Relaxed structures from a DFT study of these cases:
- Ge on In's site with added H near the interface of amorphous HfO2 on amorphous In2O3
- Ge on In's site near the interface of amorphous HfO2 on amorphous In2O3

They can include metastable forms and reference structures, such as a clean host or a free molecule. Learned potentials proposed many of the starting structures, and made any amorphous part.

A periodic cell (GeHHf40In51O158, charge +2), relaxed in r2SCAN:
251
Lattice="11 0 0 0 11 0 0 0 26.2338" pbc="T T T"
O 10.888 9.499 0.024
Hf 7.719 8.179 0.227
O 5.88 9.476 0.222
Hf 5.547 5.505 0.315
O 9.533 7.159 0.252
O 0.03 4.576 0.374
In 9.872 0.263 0.616
O 1.094 0.825 0.561
In 1.811 5.725 0.595
O 3.886 6.496 0.584
O 7.767 0.873 0.732
O 2.749 3.689 0.988
O 2.842 9.652 1.152
In 5.773 0.329 1.393
In 0.789 2.921 1.399
In 4.418 8.319 1.511
O 3.812 1.266 1.595
O 6.498 7.24 1.709
O 8.643 9.297 1.733
O 9.925 2.003 1.896
In 10.671 8.328 1.936
In 7.939 2.846 2.029
O 5.619 4.578 2.067
O 1.445 7.245 2.111
In 2.149 0.143 2.466
O 6.134 1.975 2.684
In 4.232 3.049 2.698
O 1.002 4.738 2.893
O 8.317 4.746 2.862
O 0.185 10.201 3.047
O 5.61 10.059 3.16
O 1.379 1.943 3.272
In 6.581 5.844 3.431
In 7.447 9.034 3.395
O 4.227 7.461 3.457
In 10.141 5.333 3.62
In 2.354 6.421 3.782
O 10.004 7.473 3.832
In 10.31 1.442 3.911
O 8.265 1.984 4.137
O 3.54 4.451 4.168
O 2.633 10.531 4.508
In 6.335 0.878 4.618
In 1.625 3.577 4.622
O 7.126 7.441 4.625
O 4.356 1.909 4.671
O 10.479 3.42 4.849
In 4.169 8.989 4.893
In 0.733 9.55 4.997
O 7.833 10.352 4.974
O 2.206 8.033 5.32
O 6.42 4.81 5.361
O 1.311 5.569 5.535
In 8.264 3.454 5.63
O 9.131 5.421 5.613
O 10.692 0.474 5.692
In 8.966 7.463 5.805
In 4.79 3.563 5.875
In 3.219 0.804 6.149
O 5.055 10.539 6.12
O 6.676 2.19 6.362
O 1.894 2.577 6.433
O 10.317 8.938 6.493
In 8.942 10.608 6.666
In 10.765 4.858 6.849
O 4.585 7.801 6.754
In 6.046 6.243 6.924
In 2.606 6.684 6.995
O 4.162 5.114 7.189
O 7.441 7.889 7.26
In 0.363 1.618 7.485
O 9.638 3.099 7.457
O 4.176 2.227 7.596
O 1.883 10.922 7.602
In 5.684 9.306 7.859
O 1.476 5.03 8.137
O 9.935 6.435 8.053
In 5.96 1.308 8.205
O 7.437 10.707 8.248
O 10.144 0.159 8.355
In 2.922 3.637 8.518
O 1.617 7.71 8.528
In 0.442 9.392 8.477
O 7.168 5.3 8.575
In 8.223 7.171 9.116
O 4.7 10.783 9.052
In 8.661 3.559 9.312
O 1.455 2.21 9.351
O 6.809 2.607 9.489
In 0.45 6.205 9.519
O 6.111 8.024 9.5
In 2.767 0.447 9.572
O 9.642 8.836 9.677
In 8.795 10.84 9.951
O 3.994 4.374 10.115
O 10.337 4.49 10.075
In 5.998 4.496 10.157
O 1.345 10.101 10.334
O 9.335 1.786 10.695
O 3.544 7.561 10.974
Ge 5.325 7.775 11.028
In 0.234 2.919 11.055
O 8.348 6.859 11.163
O 3.416 1.256 11.423
O 7.659 4.066 11.374
O 0.645 7.041 11.431
O 5.676 6.137 11.582
O 1.789 4.391 11.737
In 1.924 8.711 11.712
In 9.767 8.216 11.785
In 3.6 5.534 11.88
O 8.877 10.175 12
O 6.58 0.607 12.193
O 5.633 8.998 12.227
In 7.866 2.202 12.262
In 4.607 0.042 12.545
O 0.768 1.738 12.753
In 8.321 5.442 12.763
In 2.801 2.67 12.916
O 10.091 4.019 12.968
In 0.464 5.574 13.03
O 4.443 3.951 13.096
In 10.395 0.05 13.248
O 0.218 9.153 13.162
O 3.055 9.539 13.257
In 7.212 9.993 13.442
O 9.696 6.909 13.497
O 3.465 6.576 13.818
O 9.238 1.655 13.9
O 7.027 3.002 14.037
H 6.283 6.914 14.173
O 3.632 1.219 14.336
O 1.57 4.01 14.305
O 6.994 5.568 14.384
O 5.303 10.171 14.438
Hf 0.017 2.766 14.58
Hf 4.175 8.377 14.647
O 6.109 7.75 14.716
O 8.767 9.296 14.723
Hf 5.518 4.094 14.767
In 2.162 10.717 14.8
O 0.773 6.426 14.956
O 0.393 0.653 15.136
O 7.189 0.421 15.23
Hf 10.481 8.022 15.167
Hf 2.523 5.584 15.527
O 1.252 8.956 15.609
Hf 8.008 2.214 15.662
O 9.587 3.699 15.663
O 3.65 3.901 15.851
Hf 5.036 0.575 16.043
O 3.638 9.853 16.148
O 9.19 6.516 16.24
O 5.945 2.59 16.27
Hf 7.184 6.779 16.291
O 3.461 7.293 16.288
O 5.752 5.326 16.545
O 0.91 2.595 16.56
Hf 8.226 10.162 16.573
O 9.283 0.906 16.67
O 9.952 9.069 16.962
O 7.113 8.514 17.196
Hf 9.372 4.783 17.341
Hf 0.183 0.937 17.436
O 3.593 1.159 17.445
O 1.916 5.138 17.389
Hf 2.305 8.632 17.352
O 6.269 10.904 17.467
Hf 2.65 3.155 17.591
O 8.047 3.257 17.566
Hf 6.253 4.041 17.989
O 1.319 10.36 18.027
O 0.795 7.473 18.085
O 7.611 5.714 18.175
O 4.45 3.416 18.537
O 10.682 4.516 18.749
O 8.521 10.207 18.775
O 1.554 1.747 18.912
Hf 10.246 8.671 18.98
O 10.121 1.597 19.056
O 3.269 9.102 19.117
Hf 6.525 9.731 19.062
Hf 2.969 0.215 19.345
Hf 1.313 5.858 19.341
O 5.878 7.906 19.415
O 2.185 3.933 19.611
O 3.234 6.31 19.625
O 9.014 7.361 19.76
O 4.988 10.795 19.885
Hf 0.277 2.994 20.133
O 6.151 4.54 20.054
Hf 7.157 6.47 20.227
Hf 8.957 0.601 20.418
O 10.53 10.053 20.39
Hf 4.125 3.712 20.512
Hf 4.069 7.75 20.54
O 7.234 1.835 20.567
O 0.474 7.584 20.57
O 3.69 1.742 20.762
O 7.209 10.265 21.004
O 0.341 4.998 21.143
O 8.499 5.182 21.211
O 2.014 10.768 21.163
O 9.61 2.525 21.319
Hf 5.666 0.818 21.539
O 5.504 6.717 21.532
Hf 7.504 3.528 21.793
Hf 9.922 6.598 21.843
Hf 0.901 9.196 21.821
O 1.139 2.541 21.959
O 3.229 4.744 21.977
O 7.853 7.596 21.978
O 5.411 2.889 22.12
O 2.787 8.101 22.051
O 9.26 0.196 22.376
O 10.032 8.582 22.664
O 4.282 10.959 22.714
Hf 2.51 1.106 22.796
Hf 8.05 9.594 22.873
Hf 1.34 4.492 23.003
O 6.507 4.82 23.151
O 0.657 6.51 23.176
Hf 10.246 1.825 23.26
Hf 6.542 6.823 23.409
O 6.788 0.337 23.49
O 8.209 2.782 23.477
Hf 4.48 4.415 23.6
O 6.172 8.853 23.592
O 0.807 0.577 23.66
O 3.04 2.833 23.812
O 9.215 6.308 23.875
O 1.193 9.05 23.867
O 10.762 3.7 23.964
O 4.616 6.44 24.012
Hf 2.66 7.326 24.025
O 2.521 5.254 24.486
Hf 5.048 10.319 24.523
Hf 10.485 7.904 24.704
O 8.575 9.032 24.8
O 3.127 0.429 24.858
O 3.569 8.919 24.916
O 9.404 1.157 25.008
Hf 7.467 1.787 25.09
In 9.42 4.782 25.337
O 5.009 3.898 25.492
O 6.908 6.57 25.457
O 5.513 1.133 25.582
O 1.307 7.382 25.61
Hf 1.841 10.057 25.628
In 3.575 2.242 25.874
O 7.877 3.581 26.155

A periodic cell (GeHHf40In51O158, charge +4), relaxed in HSE06:
251
Lattice="11 0 0 0 11 0 0 0 26.2338" pbc="T T T"
O 10.883 9.526 0.031
Hf 5.375 5.531 0.197
O 9.506 7.238 0.345
Hf 7.719 8.209 0.289
O 5.799 9.519 0.281
O 1.087 0.874 0.532
O 10.928 4.574 0.475
In 9.794 0.236 0.623
O 3.755 6.544 0.603
O 7.724 0.883 0.734
In 1.687 5.75 0.778
O 2.703 3.725 0.963
O 2.782 9.773 1.115
In 0.775 2.871 1.293
In 5.743 0.404 1.401
In 4.279 8.382 1.415
O 3.815 1.355 1.604
O 8.657 9.431 1.753
O 9.924 1.979 1.855
O 6.546 7.47 1.861
In 7.979 2.873 1.989
O 5.579 4.732 2.002
In 10.663 8.45 1.952
O 1.435 7.417 2.137
In 2.153 0.225 2.45
O 6.152 2.106 2.635
In 4.257 3.149 2.664
O 1.084 4.947 2.909
O 8.315 4.717 3
O 0.217 10.298 3.109
O 1.383 2.048 3.226
In 7.365 9.099 3.35
O 5.643 10.282 3.28
In 6.61 5.925 3.368
O 4.157 7.66 3.401
In 10.169 5.409 3.573
In 2.342 6.593 3.793
O 9.984 7.51 3.769
In 10.352 1.485 3.867
O 8.318 1.996 4.097
O 3.575 4.516 4.164
O 2.682 10.648 4.515
In 6.42 0.982 4.557
In 1.641 3.679 4.581
O 7.114 7.51 4.623
O 4.443 1.991 4.667
O 10.489 3.524 4.717
In 4.209 9.132 4.868
In 0.814 9.694 5.043
O 7.843 10.343 5.029
O 6.492 4.92 5.325
O 2.233 8.143 5.375
In 8.364 3.606 5.467
O 1.406 5.64 5.578
In 8.969 7.628 5.645
O 10.72 0.569 5.683
O 9.245 5.581 5.695
In 4.856 3.688 5.794
In 3.261 0.935 6.123
O 5.071 10.661 6.232
O 6.801 2.329 6.265
O 1.924 2.652 6.389
O 10.387 8.997 6.503
O 4.692 7.879 6.606
In 8.999 10.684 6.655
In 10.848 5.07 6.93
In 6.162 6.351 6.884
In 2.784 6.7 6.909
O 4.308 5.192 7.199
O 7.571 7.971 7.265
In 0.386 1.728 7.435
O 9.763 3.251 7.405
O 4.256 2.341 7.531
O 1.91 10.982 7.589
In 5.794 9.38 7.777
In 6.078 1.456 8.003
O 1.648 5.145 8.157
O 10.192 0.261 8.328
O 10.267 6.579 8.295
O 7.463 10.815 8.266
In 3.029 3.692 8.509
O 1.911 7.818 8.538
In 0.416 9.391 8.472
O 7.317 5.385 8.551
In 8.418 7.224 9.037
O 4.768 0.004 9.114
In 8.723 3.577 9.238
O 5.75 7.894 9.227
H 2.583 8.03 9.209
O 1.502 2.303 9.332
O 6.829 2.702 9.444
In 2.642 0.503 9.54
O 9.672 8.982 9.634
In 0.688 5.974 9.772
In 8.887 10.984 9.958
O 4.08 4.405 10.141
O 10.333 4.441 10.121
In 6.069 4.625 10.068
O 1.438 10 10.292
O 9.368 1.915 10.651
Ge 5.214 7.915 10.868
O 3.452 7.603 10.962
In 5.292 0.414 11.083
In 0.316 2.886 11.115
O 8.045 7.321 11.06
O 3.468 1.219 11.368
O 0.523 7.184 11.421
O 7.605 4.384 11.459
O 1.621 4.763 11.519
O 5.603 6.332 11.6
O 5.733 9.418 11.626
In 9.74 8.289 11.732
In 3.59 5.424 11.945
In 1.914 8.748 11.856
O 8.939 10.239 11.964
O 6.876 0.967 12.138
In 8.211 2.639 12.392
In 7.569 6.087 12.678
O 0.908 1.601 12.757
O 10.182 3.702 12.899
In 0.143 5.527 12.933
In 2.959 2.31 13.114
O 4.412 3.791 13.109
O 0.236 9.087 13.218
In 7.222 10.219 13.261
O 9.463 6.877 13.377
O 3.148 9.201 13.447
In 10.3 10.887 13.486
O 3.555 6.303 13.921
O 6.122 8.468 13.896
O 9.214 1.553 13.972
O 7.117 3.194 14.169
O 1.598 3.886 14.181
O 6.58 5.842 14.48
O 3.672 0.995 14.573
Hf 0.082 2.631 14.566
O 8.87 9.416 14.617
Hf 4.203 8.069 14.716
Hf 5.443 4.105 14.836
O 0.656 6.324 14.801
In 2.205 10.483 14.82
O 6.905 0.258 15.107
Hf 10.417 7.952 15.148
O 0.471 0.542 15.154
O 6.268 8.386 15.338
Hf 2.369 5.426 15.494
Hf 7.96 2.094 15.665
O 9.62 3.523 15.674
O 1.201 8.817 15.679
O 3.589 3.826 15.878
O 3.815 9.691 16.071
Hf 4.915 0.603 16.226
O 9.1 6.368 16.17
O 5.897 2.5 16.291
O 3.345 7.118 16.322
Hf 7.125 6.672 16.389
Hf 8.097 9.987 16.518
O 9.194 0.703 16.603
O 0.919 2.479 16.565
O 5.718 5.209 16.669
O 9.841 8.896 16.929
Hf 9.357 4.653 17.312
Hf 0.132 0.845 17.434
O 1.776 5.026 17.367
Hf 2.279 8.52 17.405
O 8.027 3.133 17.521
O 7.217 8.334 17.477
O 6.291 10.78 17.467
O 3.578 1.084 17.587
Hf 2.581 3.101 17.658
O 1.347 10.313 17.954
Hf 6.261 3.919 18.065
O 0.753 7.417 18.121
O 7.629 5.569 18.221
O 4.418 3.344 18.551
O 10.623 4.428 18.765
O 8.517 10.139 18.781
O 1.493 1.659 18.935
O 10.061 1.533 19.028
Hf 10.143 8.576 18.987
Hf 6.527 9.633 19.106
O 3.189 9.021 19.19
Hf 2.911 0.115 19.43
Hf 1.244 5.78 19.367
O 5.804 7.838 19.528
O 2.143 3.86 19.616
O 3.155 6.265 19.607
O 8.947 7.284 19.826
O 4.963 10.722 19.887
Hf 0.224 2.911 20.146
O 6.109 4.469 20.09
Hf 7.103 6.4 20.293
Hf 8.936 0.524 20.419
O 10.522 9.961 20.366
Hf 4.096 3.614 20.525
O 7.209 1.77 20.575
O 0.401 7.483 20.591
Hf 4.01 7.638 20.607
O 3.642 1.655 20.8
O 7.199 10.206 21.021
O 0.303 4.91 21.148
O 1.957 10.685 21.23
O 9.589 2.428 21.325
O 8.451 5.112 21.262
Hf 5.647 0.738 21.541
O 5.447 6.625 21.634
Hf 7.465 3.457 21.824
Hf 0.849 9.085 21.839
O 3.207 4.685 21.941
Hf 9.873 6.528 21.879
O 1.092 2.449 21.979
O 7.808 7.529 22.026
O 5.385 2.824 22.119
O 2.723 7.996 22.113
O 9.274 0.109 22.377
O 9.988 8.506 22.686
O 4.263 10.889 22.718
Hf 2.506 1.058 22.812
Hf 8.022 9.54 22.904
Hf 1.318 4.433 22.994
O 6.49 4.755 23.201
O 0.572 6.424 23.192
Hf 10.237 1.738 23.273
O 6.766 0.283 23.484
O 8.228 2.73 23.486
Hf 6.559 6.758 23.494
Hf 4.439 4.386 23.575
O 6.158 8.792 23.654
O 0.83 0.525 23.769
O 3.009 2.81 23.796
O 1.135 8.97 23.907
O 10.776 3.611 24.003
O 9.13 6.26 23.95
Hf 2.609 7.28 24.114
O 4.65 6.365 24.199
O 2.533 5.215 24.401
Hf 5.027 10.288 24.544
O 3.157 0.448 24.846
Hf 10.435 7.859 24.752
O 8.556 9.017 24.827
O 9.369 1.081 25.003
O 3.503 8.915 24.957
Hf 7.443 1.748 25.088
In 9.424 4.67 25.296
O 4.969 3.85 25.474
O 5.499 1.118 25.568
O 6.87 6.588 25.578
O 1.209 7.232 25.624
Hf 1.774 10.154 25.559
In 3.557 2.252 25.866
O 7.901 3.526 26.145

A periodic cell (GeHHf40In51O158, charge +2), relaxed in HSE06:
251
Lattice="11 0 0 0 11 0 0 0 26.2338" pbc="T T T"
O 10.901 9.519 0.05
Hf 5.371 5.547 0.195
O 9.515 7.238 0.342
Hf 7.73 8.22 0.284
O 5.817 9.521 0.276
O 10.964 4.557 0.414
In 9.829 0.247 0.624
O 1.094 0.868 0.558
O 3.763 6.57 0.623
O 7.743 0.877 0.732
In 1.692 5.749 0.777
O 2.716 3.723 0.98
O 2.792 9.733 1.145
In 5.747 0.406 1.391
In 0.777 2.896 1.36
In 4.333 8.385 1.489
O 3.803 1.337 1.601
O 8.654 9.418 1.757
O 9.931 1.978 1.879
O 6.537 7.482 1.872
In 7.982 2.869 1.993
O 5.563 4.744 2.003
In 10.649 8.422 1.975
O 1.402 7.342 2.194
In 2.148 0.2 2.473
O 6.137 2.112 2.615
In 4.238 3.149 2.656
O 1.02 4.835 2.883
O 8.307 4.72 2.993
O 0.207 10.257 3.123
O 5.621 10.263 3.241
O 1.365 2.004 3.265
In 6.61 5.93 3.372
In 7.369 9.099 3.37
O 4.165 7.648 3.462
In 10.163 5.388 3.62
In 2.354 6.538 3.839
O 9.908 7.475 3.766
In 10.323 1.453 3.903
O 8.291 1.994 4.078
O 3.511 4.54 4.142
In 6.367 0.979 4.534
O 2.649 10.623 4.539
O 4.382 2.02 4.631
In 1.604 3.643 4.615
O 7.083 7.516 4.667
O 10.454 3.482 4.767
In 4.18 9.124 4.941
O 7.826 10.386 4.972
In 0.775 9.652 5.075
O 6.435 4.94 5.304
O 2.207 8.114 5.373
In 8.327 3.58 5.476
O 1.323 5.609 5.563
O 10.686 0.516 5.712
O 9.206 5.52 5.712
In 8.932 7.556 5.694
In 4.786 3.731 5.775
In 3.212 0.93 6.138
O 6.74 2.375 6.203
O 5.037 10.705 6.237
O 1.827 2.582 6.407
O 10.294 8.944 6.476
O 4.641 7.961 6.716
In 8.956 10.626 6.654
In 6.07 6.378 6.843
In 10.814 4.92 6.957
In 2.65 6.75 7.013
O 4.252 5.266 7.168
O 4.233 2.41 7.444
O 7.465 7.899 7.372
In 0.344 1.609 7.529
O 9.673 3.135 7.453
O 1.893 10.952 7.644
In 6.027 1.435 7.874
In 5.655 9.398 7.976
O 1.61 5.018 8.138
O 7.396 10.799 8.112
O 10.227 6.459 8.233
O 10.129 0.122 8.392
O 1.694 7.723 8.545
In 2.985 3.61 8.553
O 7.287 5.298 8.579
In 0.417 9.318 8.558
In 8.482 7.096 9.004
O 4.724 0.107 9.055
In 8.687 3.498 9.338
O 1.498 2.207 9.373
In 2.661 0.405 9.643
O 6.66 2.502 9.565
O 5.293 8.062 9.564
In 0.793 6.061 9.728
O 9.617 8.849 9.684
In 8.682 10.83 9.978
O 10.361 4.442 10.069
In 6.029 4.647 10.104
O 4.077 4.233 10.169
H 3.706 7.474 10.296
O 1.385 9.988 10.417
O 9.296 1.851 10.644
O 6.741 9.97 10.793
In 5.593 0.858 10.861
O 3.042 7.156 10.939
O 7.812 7.428 11.021
In 0.323 2.901 11.098
Ge 6.138 8.185 11.093
O 3.623 1.189 11.359
O 7.677 4.344 11.391
O 0.361 7.129 11.444
O 1.613 4.698 11.524
O 5.646 6.277 11.538
In 9.667 8.302 11.792
In 3.625 5.358 11.944
In 1.877 8.619 11.868
O 9.04 10.291 12.039
O 6.778 1.165 12.452
In 8.271 2.642 12.457
O 0.937 1.588 12.743
In 7.484 5.956 12.726
O 5.896 8.62 12.834
O 10.196 3.674 12.899
In 0.116 5.513 12.889
In 3.021 2.247 13.065
O 4.477 3.72 13.106
O 9.334 6.816 13.293
O 0.215 9.023 13.276
In 7.22 10.274 13.254
O 3.173 9.097 13.413
In 10.409 10.926 13.456
O 3.64 6.207 13.914
O 9.265 1.559 14.028
O 7.242 3.424 14.243
O 1.623 3.891 14.186
O 6.377 5.991 14.457
O 3.676 0.986 14.581
Hf 0.136 2.635 14.586
Hf 4.482 8.006 14.58
O 8.851 9.396 14.621
O 0.63 6.339 14.751
In 2.268 10.402 14.765
Hf 5.425 4.15 14.852
O 6.925 0.301 15.132
O 0.548 0.528 15.147
Hf 10.414 7.994 15.149
Hf 2.38 5.477 15.442
O 6.239 8.418 15.461
Hf 7.989 2.135 15.667
O 9.696 3.562 15.701
O 1.198 8.814 15.695
O 3.599 3.862 15.885
O 3.859 9.697 16.026
O 9.051 6.441 16.135
Hf 4.937 0.576 16.201
O 3.41 7.155 16.211
O 5.918 2.526 16.273
Hf 7.06 6.821 16.388
Hf 8.084 9.987 16.5
O 9.203 0.717 16.61
O 0.954 2.464 16.572
O 5.746 5.257 16.686
O 9.904 8.984 16.93
Hf 9.353 4.73 17.287
O 1.81 5.064 17.348
Hf 2.365 8.527 17.331
Hf 0.158 0.823 17.418
O 8.055 3.183 17.511
O 6.297 10.748 17.478
O 3.635 1.103 17.595
Hf 2.608 3.127 17.632
O 7.435 8.345 17.644
O 1.421 10.33 17.935
Hf 6.284 3.956 18.055
O 0.797 7.453 18.111
O 7.638 5.604 18.265
O 4.437 3.381 18.544
O 10.634 4.469 18.738
O 8.559 10.21 18.819
O 1.52 1.665 18.933
O 10.096 1.549 19.025
Hf 10.166 8.598 18.968
Hf 6.585 9.643 19.12
O 3.227 9.014 19.165
Hf 1.267 5.809 19.333
Hf 2.941 0.119 19.393
O 5.825 7.848 19.529
O 2.155 3.878 19.599
O 3.19 6.256 19.618
O 9.025 7.273 19.871
O 4.984 10.719 19.9
Hf 0.247 2.934 20.115
O 6.13 4.475 20.101
Hf 7.138 6.409 20.266
Hf 8.967 0.551 20.416
O 10.566 9.972 20.357
Hf 4.11 3.634 20.512
O 7.23 1.784 20.583
O 0.455 7.504 20.592
Hf 4.033 7.653 20.593
O 3.675 1.672 20.787
O 7.215 10.227 21.045
O 0.32 4.936 21.134
O 2 10.69 21.224
O 9.614 2.455 21.319
O 8.459 5.132 21.286
Hf 5.657 0.752 21.529
O 5.473 6.63 21.632
Hf 7.474 3.473 21.826
Hf 0.88 9.101 21.833
O 3.221 4.69 21.945
Hf 9.898 6.552 21.858
O 1.118 2.467 21.96
O 7.825 7.558 22.024
O 5.399 2.841 22.123
O 2.759 8.011 22.12
O 9.301 0.121 22.376
O 10.014 8.522 22.686
O 4.289 10.917 22.732
Hf 2.519 1.067 22.801
Hf 8.044 9.553 22.904
Hf 1.329 4.451 22.975
O 6.506 4.757 23.226
O 0.596 6.443 23.194
Hf 10.258 1.753 23.26
O 6.795 0.286 23.509
O 8.241 2.733 23.484
Hf 6.574 6.765 23.478
Hf 4.452 4.386 23.575
O 0.844 0.539 23.747
O 6.178 8.799 23.664
O 3.028 2.808 23.801
O 9.146 6.276 23.947
O 1.155 8.981 23.913
O 10.781 3.631 23.97
Hf 2.626 7.287 24.111
O 4.662 6.37 24.2
O 2.542 5.221 24.399
Hf 5.044 10.293 24.549
Hf 10.453 7.865 24.75
O 8.58 9.029 24.834
O 3.158 0.442 24.859
O 9.399 1.097 25.005
O 3.523 8.921 24.953
Hf 7.465 1.741 25.086
In 9.431 4.67 25.277
O 4.961 3.862 25.484
O 5.508 1.13 25.571
O 6.873 6.598 25.581
O 1.232 7.252 25.636
Hf 1.802 10.132 25.587
In 3.552 2.25 25.87
O 7.916 3.525 26.144

A periodic cell (GeHHf40In51O158, charge +2), relaxed in HSE06:
251
Lattice="11 0 0 0 11 0 0 0 26.2338" pbc="T T T"
O 10.88 9.514 0.055
Hf 5.507 5.551 0.32
O 9.508 7.197 0.318
Hf 7.71 8.161 0.256
O 5.803 9.489 0.297
O 10.984 4.552 0.418
In 9.844 0.261 0.622
O 1.069 0.858 0.582
O 3.82 6.503 0.574
O 7.75 0.864 0.74
In 1.754 5.707 0.652
O 2.717 3.691 1.005
O 2.76 9.704 1.142
In 5.746 0.371 1.404
In 0.773 2.905 1.415
In 4.284 8.337 1.435
O 3.796 1.298 1.614
O 6.474 7.201 1.67
O 8.635 9.337 1.74
O 9.926 1.973 1.912
In 10.69 8.36 1.941
In 7.965 2.841 2.025
O 5.574 4.648 2.087
O 1.446 7.251 2.138
In 2.132 0.171 2.477
O 6.128 2.053 2.64
In 4.217 3.099 2.688
O 1.004 4.757 2.908
O 8.283 4.661 3.114
O 0.216 10.189 3.116
O 1.364 1.96 3.303
O 5.657 10.226 3.26
In 6.568 5.925 3.413
O 4.193 7.604 3.419
In 7.464 9.186 3.398
In 10.176 5.358 3.645
In 2.363 6.476 3.814
O 10.003 7.451 3.78
In 10.317 1.433 3.936
O 8.281 1.946 4.088
O 3.494 4.525 4.168
O 7.158 7.55 4.544
O 2.675 10.566 4.535
In 6.35 0.959 4.56
O 4.357 2.014 4.645
In 1.591 3.61 4.65
O 10.44 3.442 4.808
In 4.217 9.074 4.911
O 7.864 10.398 5.026
In 0.797 9.594 5.065
In 8.287 3.597 5.411
O 6.394 4.997 5.361
O 2.238 8.052 5.362
O 1.285 5.584 5.574
O 10.722 0.468 5.718
O 9.203 5.498 5.72
In 8.953 7.531 5.677
In 4.778 3.723 5.796
In 3.214 0.892 6.133
O 6.706 2.413 6.186
O 5.09 10.71 6.196
O 1.837 2.548 6.429
O 10.355 8.891 6.502
O 4.671 7.941 6.694
In 9.015 10.58 6.69
In 10.772 4.879 6.981
In 6.041 6.334 6.999
In 2.606 6.696 7.01
O 4.2 5.227 7.214
O 7.531 7.866 7.284
In 0.353 1.578 7.545
O 4.229 2.372 7.462
O 9.671 3.078 7.471
O 1.916 10.901 7.626
In 6.032 1.394 7.832
In 5.733 9.362 7.921
O 1.562 4.986 8.149
O 7.435 10.791 8.123
O 10.187 6.443 8.269
O 10.171 0.073 8.419
In 2.974 3.599 8.549
O 7.265 5.268 8.587
In 0.434 9.248 8.582
O 1.781 7.657 8.656
O 4.747 0.006 8.994
In 8.415 7.109 9.021
In 8.674 3.424 9.332
O 1.516 2.176 9.377
O 5.699 7.856 9.376
O 6.649 2.455 9.539
In 2.683 0.362 9.597
O 9.611 8.818 9.706
In 0.696 5.992 9.751
In 8.712 10.787 10.008
O 10.348 4.364 10.052
In 6.016 4.588 10.116
H 3.093 7.482 10.1
O 4.046 4.27 10.168
O 1.378 9.987 10.4
O 9.296 1.796 10.649
In 5.641 0.766 10.784
O 6.716 9.885 10.805
In 0.354 2.889 11.11
O 3.272 7.432 11.056
O 7.847 7.366 11.094
Ge 6.12 8.061 11.077
O 3.691 1.137 11.273
O 7.679 4.284 11.366
O 1.625 4.773 11.489
O 5.673 6.224 11.543
O 0.391 7.142 11.456
In 9.666 8.271 11.826
In 3.621 5.453 11.92
In 1.836 8.681 11.919
O 8.988 10.252 12.089
O 6.746 1.132 12.426
In 8.268 2.586 12.436
In 7.556 5.878 12.731
O 1.102 1.739 12.757
O 5.817 8.57 12.807
O 10.187 3.682 12.869
In 3.149 2.209 12.956
In 0.175 5.513 12.957
O 4.457 3.779 13.089
In 7.11 10.225 13.223
O 9.38 6.774 13.334
O 0.169 9.012 13.314
O 3.133 9.201 13.438
In 10.197 10.796 13.699
O 3.65 6.27 13.911
O 9.275 1.589 14.024
O 7.216 3.377 14.206
O 1.512 4.081 14.224
Hf 0.16 2.669 14.543
O 6.471 5.93 14.463
O 3.718 1.033 14.567
Hf 4.424 8.082 14.577
O 8.808 9.371 14.653
Hf 5.426 4.16 14.842
O 0.665 6.433 14.808
In 2.255 10.499 14.782
O 6.921 0.301 15.12
O 0.524 0.574 15.131
Hf 10.418 7.979 15.201
O 6.202 8.412 15.426
Hf 2.396 5.523 15.469
Hf 7.988 2.159 15.663
O 9.686 3.571 15.692
O 1.173 8.911 15.713
O 3.585 3.884 15.871
O 3.842 9.761 16.037
Hf 4.933 0.615 16.21
O 9.052 6.461 16.157
O 3.393 7.223 16.221
O 5.915 2.557 16.273
Hf 7.042 6.835 16.37
O 0.971 2.49 16.549
Hf 8.062 10.013 16.525
O 9.203 0.731 16.593
O 5.715 5.284 16.678
O 9.884 9.011 16.951
Hf 9.346 4.741 17.28
Hf 2.339 8.586 17.328
Hf 0.148 0.88 17.428
O 1.817 5.096 17.365
O 8.04 3.203 17.507
O 6.294 10.796 17.488
O 3.623 1.141 17.598
Hf 2.6 3.164 17.639
O 7.4 8.376 17.624
O 1.393 10.384 17.959
Hf 6.267 3.984 18.05
O 0.785 7.486 18.095
O 7.62 5.626 18.25
O 4.424 3.416 18.555
O 10.629 4.494 18.731
O 8.542 10.241 18.824
O 1.508 1.719 18.933
O 10.08 1.589 19.029
Hf 10.162 8.632 18.975
Hf 6.569 9.681 19.13
O 3.213 9.07 19.154
Hf 1.255 5.843 19.331
Hf 2.929 0.169 19.403
O 5.816 7.888 19.503
O 2.148 3.919 19.618
O 3.173 6.297 19.609
O 9.013 7.304 19.862
O 4.972 10.754 19.913
Hf 0.237 2.974 20.128
O 6.127 4.492 20.097
Hf 7.134 6.434 20.24
Hf 8.958 0.582 20.429
O 10.552 10.011 20.364
Hf 4.103 3.678 20.531
O 7.224 1.815 20.602
O 0.443 7.539 20.572
Hf 4.019 7.705 20.56
O 3.667 1.713 20.792
O 0.297 4.962 21.138
O 7.207 10.259 21.054
O 1.981 10.742 21.229
O 9.611 2.478 21.332
O 8.445 5.161 21.276
Hf 5.649 0.789 21.543
O 5.457 6.653 21.558
Hf 7.455 3.512 21.84
Hf 0.872 9.135 21.822
Hf 9.895 6.571 21.853
O 1.116 2.504 21.971
O 3.209 4.719 21.978
O 7.81 7.581 22.025
O 5.387 2.865 22.137
O 2.758 8.085 22.085
O 9.292 0.148 22.39
O 10.007 8.542 22.675
O 4.278 10.959 22.748
Hf 2.506 1.102 22.816
Hf 8.039 9.574 22.908
Hf 1.327 4.479 22.988
O 0.674 6.498 23.141
O 6.468 4.798 23.205
Hf 10.249 1.789 23.271
Hf 6.47 6.819 23.41
O 6.79 0.322 23.529
O 8.224 2.778 23.507
Hf 4.438 4.413 23.625
O 6.15 8.851 23.638
O 0.834 0.585 23.768
O 3.029 2.83 23.827
O 9.263 6.271 23.929
O 1.139 9.03 23.896
O 10.776 3.661 23.976
O 4.567 6.441 24.05
Hf 2.605 7.311 24.062
O 2.499 5.232 24.471
Hf 5.024 10.319 24.554
Hf 10.452 7.882 24.733
O 8.564 9.016 24.827
O 3.148 0.462 24.883
O 3.505 8.941 24.945
O 9.392 1.129 25.016
Hf 7.461 1.762 25.101
In 9.434 4.698 25.305
O 6.881 6.584 25.449
O 4.984 3.914 25.523
O 5.507 1.14 25.6
O 1.233 7.298 25.622
Hf 1.787 10.141 25.584
In 3.575 2.267 25.891
O 7.905 3.558 26.189
